Relaxed structures: Im-3m Fe(100) on Pm-3m HoMg(100)

9 cells of Fe(100) on 5 of HoMg(100), with [010] along [012]; the film is strained by −1.7% and −1.7% in the plane and +1.9% along its normal. The learned potential PET-MAD placed the film on the substrate, for up to three pairs of terminations. DFT then relaxed up to 6 Å on each side of the interface, with the rest of the substrate held and the rest of the film rigid, and the same atoms of each slab alone.

The interface (Fe81Ho20Mg20), relaxed in r2SCAN+rVV10:
121
Lattice="3.7637 7.5273 0 -7.5273 3.7637 0 0 0 40.96" pbc="T T F"
Mg -1.882 1.882 6.81
Mg -5.646 5.645 6.81
Mg -1.882 5.645 6.81
Mg 1.881 5.645 6.81
Mg -1.882 9.409 6.81
Ho -3.766 3.763 8.784
Ho -0.002 3.763 8.784
Ho -3.766 7.527 8.784
Ho -0.002 7.527 8.784
Ho 3.762 7.527 8.784
Mg -1.88 1.881 10.711
Mg -5.644 5.645 10.711
Mg -1.88 5.645 10.711
Mg 1.883 5.645 10.711
Mg -1.88 9.409 10.711
Ho 0 0 12.603
Ho -3.764 3.764 12.603
Ho 0 3.764 12.603
Ho -3.764 7.527 12.603
Ho 0 7.527 12.603
Mg -1.882 1.882 14.485
Mg -5.645 5.646 14.485
Mg -1.882 5.646 14.485
Mg 1.882 5.645 14.485
Mg -1.882 9.409 14.485
Ho 0.003 3.753 16.307
Ho 3.738 7.492 16.325
Ho 0.011 7.565 16.315
Ho -3.731 3.783 16.36
Ho -3.788 7.513 16.357
Mg -5.739 5.581 18.148
Mg -1.783 5.68 18.145
Mg -1.859 9.419 18.1
Mg -1.797 1.886 18.202
Mg 1.765 5.648 18.16
Ho -3.873 7.481 19.988
Ho -3.674 3.808 20.09
Ho 0.002 7.819 20.093
Ho -3.797 10.967 20.055
Ho 0.057 3.751 20.178
Fe -2.166 1.9 21.931
Fe 2.283 5.351 21.959
Fe -5.15 2.695 22.067
Fe -5.907 6.53 22.138
Fe -1.458 4.349 22.221
Fe -3.575 5.613 22.2
Fe -0.067 6.404 22.243
Fe -2.256 7.826 22.179
Fe 0.201 0.68 22.307
Fe 1.949 7.343 23.437
Fe -0.447 8.542 23.523
Fe -3.168 9.806 23.497
Fe -0.516 2.417 23.593
Fe -3.138 3.512 23.575
Fe -5.459 4.735 23.629
Fe 0.687 4.716 23.619
Fe -4.276 7.389 23.623
Fe -1.812 6.082 23.785
Fe 0.07 0.422 25.022
Fe -2.405 1.661 25.041
Fe -4.96 2.867 25.057
Fe 1.367 2.906 25.09
Fe -1.196 4.172 25.119
Fe -3.69 5.428 25.124
Fe 2.568 5.464 25.054
Fe 0.121 6.693 25.072
Fe -2.418 7.989 25.089
Fe -0.538 2.29 26.534
Fe -3.068 3.529 26.538
Fe -5.57 4.784 26.538
Fe 0.714 4.802 26.541
Fe -4.306 7.332 26.541
Fe 1.973 7.326 26.526
Fe -0.529 8.565 26.535
Fe -3.072 9.835 26.529
Fe -1.795 6.071 26.562
Fe 0.083 0.414 28.001
Fe -2.426 1.668 28.001
Fe -4.935 2.923 28.001
Fe 1.337 2.923 28.001
Fe -1.172 4.177 28.001
Fe -3.681 5.432 28.001
Fe 2.592 5.432 28.001
Fe 0.083 6.686 28.001
Fe -2.426 7.941 28.001
Fe -0.544 2.296 29.456
Fe -3.054 3.55 29.456
Fe -5.563 4.805 29.456
Fe 0.71 4.805 29.456
Fe -1.799 6.059 29.456
Fe -4.308 7.314 29.456
Fe 1.965 7.314 29.456
Fe -0.544 8.568 29.456
Fe -3.054 9.823 29.456
Fe 0.083 0.414 30.911
Fe -2.426 1.668 30.911
Fe -4.935 2.923 30.911
Fe 1.337 2.923 30.911
Fe -1.172 4.177 30.911
Fe -3.681 5.432 30.911
Fe 2.592 5.432 30.911
Fe 0.083 6.686 30.911
Fe -2.426 7.941 30.911
Fe -0.544 2.296 32.366
Fe -3.054 3.55 32.366
Fe -5.563 4.805 32.366
Fe 0.71 4.805 32.366
Fe -1.799 6.059 32.366
Fe -4.308 7.314 32.366
Fe 1.965 7.314 32.366
Fe -0.544 8.568 32.366
Fe -3.054 9.823 32.366
Fe 0.083 0.414 33.821
Fe -2.426 1.668 33.821
Fe -4.935 2.923 33.821
Fe 1.337 2.923 33.821
Fe -1.172 4.177 33.821
Fe -3.681 5.432 33.821
Fe 2.592 5.432 33.821
Fe 0.083 6.686 33.821
Fe -2.426 7.941 33.821

The strained slab of Im-3m Fe(100) alone (Fe81), relaxed in r2SCAN+rVV10:
81
Lattice="3.7637 7.5273 0 -7.5273 3.7637 0 0 0 25.6" pbc="T T F"
Fe 0.077 0.423 6.963
Fe -2.432 1.678 6.963
Fe -4.941 2.932 6.963
Fe 1.332 2.932 6.963
Fe -1.177 4.187 6.963
Fe -3.686 5.441 6.963
Fe 2.586 5.441 6.963
Fe 0.077 6.696 6.963
Fe -2.432 7.95 6.963
Fe -0.55 2.305 8.382
Fe -3.059 3.56 8.382
Fe -5.568 4.814 8.382
Fe 0.705 4.814 8.382
Fe -1.804 6.069 8.382
Fe -4.314 7.324 8.382
Fe 1.959 7.324 8.382
Fe -0.55 8.578 8.382
Fe -3.059 9.833 8.382
Fe 0.077 0.424 9.87
Fe -2.432 1.678 9.87
Fe -4.941 2.933 9.87
Fe 1.332 2.933 9.87
Fe -1.177 4.187 9.87
Fe -3.686 5.442 9.87
Fe 2.586 5.442 9.87
Fe 0.077 6.696 9.87
Fe -2.432 7.951 9.87
Fe -0.55 2.305 11.334
Fe -3.059 3.56 11.334
Fe -5.568 4.814 11.334
Fe 0.705 4.814 11.334
Fe -1.804 6.069 11.334
Fe -4.314 7.324 11.334
Fe 1.959 7.324 11.334
Fe -0.55 8.578 11.334
Fe -3.059 9.833 11.334
Fe 0.077 0.424 12.8
Fe -2.432 1.678 12.8
Fe -4.941 2.933 12.8
Fe 1.332 2.933 12.8
Fe -1.177 4.187 12.8
Fe -3.686 5.442 12.8
Fe 2.586 5.442 12.8
Fe 0.077 6.696 12.8
Fe -2.432 7.951 12.8
Fe -0.55 2.305 14.255
Fe -3.059 3.56 14.255
Fe -5.568 4.814 14.255
Fe 0.705 4.814 14.255
Fe -1.804 6.069 14.255
Fe -4.314 7.324 14.255
Fe 1.959 7.324 14.255
Fe -0.55 8.578 14.255
Fe -3.059 9.833 14.255
Fe 0.077 0.424 15.71
Fe -2.432 1.678 15.71
Fe -4.941 2.933 15.71
Fe 1.332 2.933 15.71
Fe -1.177 4.187 15.71
Fe -3.686 5.442 15.71
Fe 2.586 5.442 15.71
Fe 0.077 6.696 15.71
Fe -2.432 7.951 15.71
Fe -0.55 2.305 17.164
Fe -3.059 3.56 17.164
Fe -5.568 4.814 17.164
Fe 0.705 4.814 17.164
Fe -1.804 6.069 17.164
Fe -4.314 7.324 17.164
Fe 1.959 7.324 17.164
Fe -0.55 8.578 17.164
Fe -3.059 9.833 17.164
Fe 0.077 0.424 18.619
Fe -2.432 1.678 18.619
Fe -4.941 2.933 18.619
Fe 1.332 2.933 18.619
Fe -1.177 4.187 18.619
Fe -3.686 5.442 18.619
Fe 2.586 5.442 18.619
Fe 0.077 6.696 18.619
Fe -2.432 7.951 18.619
